Relaxed structures from a DFT study of the aqueous cleavage of the Ge-O bond of Ge(OH)2F-OGe(OH)3 (a cluster model of GeO2) by HCl; 3 further explicit waters, its parts already together

They can include metastable forms and fragments. Learned potentials proposed many of the starting structures.

The reactants' complex (1 Cl, 1 F, 2 Ge, 12 H and 9 O atoms, singlet), relaxed in B3LYP-D4 in a continuum of water:
25
pbc="F F F"
O -1.626 1.221 -0.465
Ge -0.726 1.85 0.942
O -0.93 3.584 1.195
O -1.243 0.958 2.37
O 1.024 1.703 0.655
Ge 2.028 0.466 -0.077
O 2.063 -1.064 0.813
O 1.629 0.084 -1.74
F 3.642 1.151 -0.003
Cl -0.254 2.046 -3.047
O -1.72 -1.39 -0.458
O -0.475 -1.642 1.792
O -0.003 -2.083 -2.193
H -1.236 1.528 -1.335
H -1.861 3.842 1.294
H -1.024 -0.002 2.289
H 2.691 -1.056 1.557
H 1.06 0.782 -2.188
H 0.427 -2.924 -1.972
H -1.285 -1.586 0.442
H -1.746 -0.377 -0.516
H 0.473 -1.557 1.534
H -0.549 -2.433 2.35
H -1.044 -1.713 -1.179
H 0.686 -1.388 -2.061

The products' complex (1 Cl, 1 F, 2 Ge, 12 H and 9 O atoms, singlet), relaxed in B3LYP-D4 in a continuum of water:
25
pbc="F F F"
O 1.112 -0.361 3.756
Ge 0.646 -0.239 2.051
O 2.133 -0.269 1.09
O -0.149 1.352 1.925
O -0.482 -1.547 1.664
Ge 0.058 -0.961 -2.141
O 1.687 -0.398 -1.636
O -0.625 0.749 -1.441
F 0.722 -2.581 -2.708
Cl -0.638 -0.443 -4.149
O -1.096 -1.756 -1.017
O -2.464 0.874 0.477
O 0.855 2.579 -0.351
H 1.733 -1.088 3.926
H 1.957 -0.295 0.117
H -1.044 1.257 1.519
H 2.365 -1.02 -1.948
H -1.365 0.712 -0.77
H 0.039 1.44 -1.101
H 1.812 2.439 -0.433
H -1.111 -2.714 -1.18
H -2.913 0.052 0.735
H -3.167 1.531 0.353
H 0.629 2.281 0.562
H -0.696 -1.596 0.7

An intermediate (1 Cl, 1 F, 2 Ge, 12 H and 9 O atoms, singlet), relaxed in B3LYP-D4 in a continuum of water:
25
pbc="F F F"
O 0.476 -0.105 -2.243
Ge 1.472 -0.848 -0.962
O 0.688 -2.33 -0.417
O 3.019 -1.239 -1.729
O 1.715 0.268 0.384
Ge 0.812 1.69 0.977
O -0.956 1.904 0.634
O 1.725 2.861 1.964
F 0.336 0.782 2.512
Cl 1.282 2.912 -1.049
O -0.706 -1.633 1.858
O -2.165 -0.781 -2.016
O -2.385 -0.249 0.451
H 0.603 0.863 -2.28
H 0.182 -2.173 0.418
H 3.601 -1.762 -1.152
H -1.085 2.445 -0.163
H 2.12 3.551 1.407
H -0.257 -0.858 2.267
H -1.831 -0.9 0.998
H -0.97 -2.222 2.582
H -2.256 -1.722 -2.233
H -1.217 -0.558 -2.189
H -2.323 -0.527 -0.551
H -1.879 0.631 0.528

An intermediate (1 Cl, 1 F, 2 Ge, 12 H and 9 O atoms, singlet), relaxed in B3LYP-D4 in a continuum of water:
25
pbc="F F F"
O 1.236 -0.358 -1.938
Ge -0.436 -0.82 -1.544
O -1.546 0.332 -2.26
O -0.932 -2.396 -2.158
O -0.642 -0.757 0.261
Ge 0.673 -1.479 1.565
O 1.277 -2.365 0.129
O 1.099 0.225 1.929
F 1.975 -2.153 2.662
Cl -0.954 -2.344 2.74
O -1.125 2.631 -0.855
O -2.209 1.062 1.052
O 1.427 1.976 -0.24
H 1.846 -0.957 -1.469
H -1.448 1.231 -1.851
H -0.355 -3.108 -1.833
H 2.049 -2.915 0.338
H 1.803 0.262 2.598
H -1.292 -0.021 0.615
H -1.923 1.796 0.452
H -0.16 2.523 -0.632
H -1.98 1.351 1.949
H 1.319 1.431 0.571
H -1.252 3.549 -1.139
H 1.55 1.304 -0.94

An intermediate (1 Cl, 1 F, 2 Ge, 12 H and 9 O atoms, singlet), relaxed in B3LYP-D4 in a continuum of water:
25
pbc="F F F"
O 1.736 -1.642 0.897
Ge 1.431 -0.104 1.714
O 2.504 1.207 1.212
O 1.834 -0.266 3.432
O -0.285 0.326 1.57
Ge -1.281 1.294 0.467
O -2.686 0.502 -0.322
O -0.275 0.676 -1.168
F -2.329 1.903 1.839
Cl -0.654 3.33 -0.045
O -0.002 -1.932 -1.185
O -2.543 -2.274 -0.436
O 2.174 1.682 -1.485
H 1.114 -1.798 0.141
H 2.434 1.404 0.249
H 1.4 -1.027 3.849
H -3.491 0.699 0.187
H 0.631 1.075 -1.309
H -0.161 -0.326 -1.233
H 0.244 -2.375 -2.011
H -0.932 -2.217 -0.965
H -3.159 -2.604 -1.108
H -2.683 -1.298 -0.413
H 2.234 2.599 -1.8
H 2.747 1.166 -2.076
